Relaxed point defects in RbZrAgTeSe2 (Cmcm)

Each is one defect in a periodic cell, named by the atoms that it adds and removes. Nearby atoms may have rearranged, and its site needn't be the most stable one. Unless it was free, the lattice is the bulk crystal's, which may come from another functional.

One Ag vacancy (Ag9Rb10Se20Te10Zr10), relaxed in r2SCAN+rVV10:
59
Lattice="0 0 10.8768 -10.0473 -7.8638 0 0 -15.7276 21.7536" pbc="T T T"
Se -2.009 -1.79 0.456
Te -5.984 -6.579 2.719
Rb -3.917 -3.735 2.719
Se -8.038 -9.654 4.982
Se -2.009 -1.79 4.982
Zr -6 -7.851 5.433
Se -3.979 -6.051 5.872
Rb -8.043 -12.067 8.158
Te -6.003 -9.098 8.158
Ag -8.038 -7.254 8.158
Ag -3.979 -7.248 8.158
Rb -2.005 -4.203 8.158
Te 0 -1.247 8.158
Se -3.979 -6.051 10.444
Se 0 -6.058 10.39
Zr -6 -7.851 10.882
Zr -1.965 -7.92 10.877
Se -8.038 -9.654 11.333
Se -4.046 -9.684 11.351
Te -8.33 -14.65 13.596
Rb -6.13 -11.599 13.596
Ag -8.01 -8.425 13.596
Ag -3.94 -8.399 13.596
Te -1.717 -6.786 13.596
Rb 0 -3.627 13.596
Se 0 -9.608 15.73
Se -4.046 -9.684 15.841
Zr -8.083 -15.784 16.315
Zr -1.965 -7.92 16.315
Se -6.068 -13.915 16.748
Se 0 -6.058 16.802
Te -8.031 -17.03 19.034
Ag -6.068 -15.112 19.034
Ag -2.009 -15.118 19.034
Rb -4.05 -12.095 19.034
Rb 0 -12.067 19.034
Te -2.016 -9.166 19.034
Ag 0 -7.319 19.034
Se -6.068 -13.915 21.32
Se -2.02 -13.897 21.301
Zr -8.083 -15.784 21.754
Zr -4.047 -15.715 21.759
Zr 0 -15.701 21.753
Se -6.002 -17.548 22.228
Se 0 -9.608 22.338
Rb -8.053 -19.313 24.473
Ag -6.108 -16.263 24.473
Ag -2.037 -16.289 24.473
Te -4.063 -14.442 24.473
Te 0 -14.446 24.473
Rb -1.994 -11.449 24.473
Se -6.002 -17.548 26.718
Zr -4.047 -15.715 27.187
Zr 0 -15.701 27.192
Se -8.027 -21.761 27.644
Se -2.02 -13.897 27.644
Rb -5.998 -19.959 29.911
Te -4.045 -16.962 29.911
Se -8.027 -21.761 32.178
